Relaxed crystal structures

Ca2NiGe2 (C2/m), relaxed in r2SCAN:
{"group": "C2/m", "cell": {"a": 10.699, "b": 4.266, "c": 10.323, "beta": 118.71}, "sites": [["Ca", "4i", 0.0026, 0, 0.3315], ["Ca", "4i", 0.1874, 0, 0.1084], ["Ni", "4i", 0.2776, 0, 0.642], ["Ge", "4i", 0.3383, 0, 0.4383], ["Ge", "4i", 0.4919, 0, 0.1221]]}

Ca2NiSn2 (C2/m), relaxed in r2SCAN:
{"group": "C2/m", "cell": {"a": 11.145, "b": 4.545, "c": 10.995, "beta": 117.94}, "sites": [["Ca", "4i", 0.0014, 0, 0.3343], ["Ca", "4i", 0.1859, 0, 0.1093], ["Ni", "4i", 0.279, 0, 0.6483], ["Sn", "4i", 0.3363, 0, 0.4381], ["Sn", "4i", 0.4876, 0, 0.1279]]}

Ca2NiSi2 (C2/m), relaxed in r2SCAN:
{"group": "C2/m", "cell": {"a": 10.827, "b": 4.141, "c": 10.182, "beta": 118.24}, "sites": [["Ca", "4i", -0.003, 0, 0.3334], ["Ca", "4i", 0.1903, 0, 0.1078], ["Ni", "4i", 0.2861, 0, 0.6536], ["Si", "4i", 0.3136, 0, 0.4376], ["Si", "4i", 0.4964, 0, 0.1182]]}

Ca2NiSi2 (C2/m), no spin, relaxed in r2SCAN:
{"group": "C2/m", "cell": {"a": 10.822, "b": 4.143, "c": 10.181, "beta": 118.25}, "sites": [["Ca", "4i", -0.003, 0, 0.3333], ["Ca", "4i", 0.1902, 0, 0.1078], ["Ni", "4i", 0.2859, 0, 0.6534], ["Si", "4i", 0.314, 0, 0.4378], ["Si", "4i", 0.4964, 0, 0.1182]]}

Ca2PdGe2 (Immm), relaxed in r2SCAN:
{"group": "Immm", "cell": {"a": 4.223, "b": 5.657, "c": 9.107}, "sites": [["Ca", "4i", 0, 0, 0.2998], ["Ge", "4g", 0, 0.2574, 0], ["Pd", "2b", 0, 0.5, 0.5]]}

Ca2NiGe2 (C2/c), no spin, relaxed in r2SCAN:
{"group": "C2/c", "cell": {"a": 9.634, "b": 5.763, "c": 7.676, "beta": 100.85}, "sites": [["Ca", "8f", 0.3477, 0.1242, 0.3462], ["Ge", "8f", 0.1226, 0.1286, 0.0061], ["Ni", "4e", 0, 0.0813, 0.25]]}

Ca2PdGe2 (C2/m), relaxed in r2SCAN:
{"group": "C2/m", "cell": {"a": 10.667, "b": 4.404, "c": 10.533, "beta": 118.24}, "sites": [["Ca", "4i", 0.0082, 0, 0.3266], ["Ca", "4i", 0.1885, 0, 0.1106], ["Pd", "4i", 0.2721, 0, 0.645], ["Ge", "4i", 0.3604, 0, 0.4427], ["Ge", "4i", 0.4851, 0, 0.1131]]}

Ca2Ge2Bi (P4/mbm), relaxed in r2SCAN:
{"group": "P4/mbm", "cell": {"a": 7.652, "c": 4.396}, "sites": [["Ca", "4h", 0.1775, 0.6775, 0.5], ["Ge", "4g", 0.3853, 0.8853, 0], ["Bi", "2a", 0, 0, 0]]}

Ca2Ge2Bi (Immm), no spin, relaxed in r2SCAN:
{"group": "Immm", "cell": {"a": 4.47, "b": 6.527, "c": 8.936}, "sites": [["Ca", "4i", 0, 0, 0.2853], ["Ge", "4g", 0, 0.309, 0], ["Bi", "2b", 0, 0.5, 0.5]]}

Ca2CoGe2 (C2/m), relaxed in r2SCAN:
{"group": "C2/m", "cell": {"a": 10.859, "b": 4.294, "c": 10.357, "beta": 119.97}, "sites": [["Ca", "4i", -0.0023, 0, 0.329], ["Ca", "4i", 0.1841, 0, 0.1045], ["Co", "4i", 0.2779, 0, 0.6252], ["Ge", "4i", 0.3444, 0, 0.4362], ["Ge", "4i", 0.497, 0, 0.1273]]}
